Relaxed crystal structures

BaGdO2 (R-3m), relaxed in r2SCAN:
{"group": "R-3m", "cell": {"a": 3.581, "c": 18.751}, "sites": [["Ba", "3a", 0, 0, 0], ["Gd", "3b", 0, 0, 0.5], ["O", "6c", 0, 0, 0.2296]]}

Gd2Pd2O7 (Fd-3m), relaxed in r2SCAN:
{"group": "Fd-3m", "origin": 2, "cell": {"a": 10.233}, "sites": [["Gd", "16d", 0.5, 0.5, 0.5], ["Pd", "16c", 0, 0, 0], ["O", "48f", 0.3361, 0.125, 0.125], ["O", "8b", 0.375, 0.375, 0.375]]}

Gd2Pd2O7 (Fd-3m), relaxed in HSE06:
{"group": "Fd-3m", "origin": 2, "cell": {"a": 10.189}, "sites": [["Gd", "16d", 0.5, 0.5, 0.5], ["Pd", "16c", 0, 0, 0], ["O", "48f", 0.3344, 0.125, 0.125], ["O", "8b", 0.375, 0.375, 0.375]]}

Pb2Gd2O7 (Fd-3m), relaxed in r2SCAN:
{"group": "Fd-3m", "origin": 2, "cell": {"a": 10.748}, "sites": [["Gd", "16d", 0.5, 0.5, 0.5], ["Pb", "16c", 0, 0, 0], ["O", "48f", 0.3455, 0.125, 0.125], ["O", "8b", 0.375, 0.375, 0.375]]}

Gd4Au2O9 (Pbcn), relaxed in r2SCAN:
{"group": "Pbcn", "cell": {"a": 11.771, "b": 5.966, "c": 11.775}, "sites": [["Gd", "8d", 0.1589, 0.6975, 0.236], ["Gd", "8d", -0.011, 0.2589, 0.0904], ["Au", "8d", 0.2283, 0.0808, -0.0107], ["O", "8d", 0.3857, 0.0631, 0.0542], ["O", "8d", 0.1629, 0.0615, 0.1493], ["O", "8d", 0.0758, 0.1127, 0.9114], ["O", "8d", 0.3028, 0.1267, 0.8406], ["O", "4c", 0, 0.4772, 0.25]]}

Gd2Pd2O7 (Imma), relaxed in r2SCAN:
{"group": "Imma", "cell": {"a": 7.254, "b": 10.157, "c": 7.245}, "sites": [["Gd", "4a", 0, 0, 0], ["Gd", "4d", 0.25, 0.25, 0.75], ["Pd", "4c", 0.25, 0.25, 0.25], ["Pd", "4b", 0, 0, 0.5], ["O", "4e", 0, 0.25, 0.1295], ["O", "8h", 0, 0.3943, 0.735], ["O", "16j", 0.2169, 0.3815, 0.4515]]}

Gd2Pd2O7 (P21), relaxed in r2SCAN:
{"group": "P2_1", "cell": {"a": 7.644, "b": 5.404, "c": 13.179, "beta": 98.24}, "sites": [["Gd", "2a", 0.2714, 0.7367, 0.0846], ["Gd", "2a", 0.7845, 0.7687, 0.1361], ["Gd", "2a", 0.3579, 0.1803, 0.4333], ["Gd", "2a", 0.8575, 0.24, 0.3937], ["Pd", "2a", 0.0275, 0.2528, 0.113], ["Pd", "2a", 0.5269, 0.2499, 0.1114], ["Pd", "2a", 0.0858, 0.7445, 0.3169], ["Pd", "2a", 0.5737, 0.7465, 0.3145], ["O", "2a", 0.9492, 0.9507, 0.0215], ["O", "2a", 0.5613, 0.9467, 0.0218], ["O", "2a", -0.0178, 0.0539, 0.2355], ["O", "2a", 0.6314, 0.0515, 0.2326], ["O", "2a", 0.0749, 0.58, 0.1796], ["O", "2a", 0.5124, 0.5722, 0.1795], ["O", "2a", 0.0923, 0.9444, 0.4439], ["O", "2a", 0.6322, 0.9613, 0.4323], ["O", "2a", 0.1317, 0.4441, 0.3935], ["O", "2a", 0.5775, 0.4649, 0.4095], ["O", "2a", 0.2755, 0.1472, 0.1057], ["O", "2a", 0.7713, 0.3525, 0.0878], ["O", "2a", 0.3255, 0.8668, 0.3017], ["O", "2a", 0.8273, 0.6288, 0.3074]]}
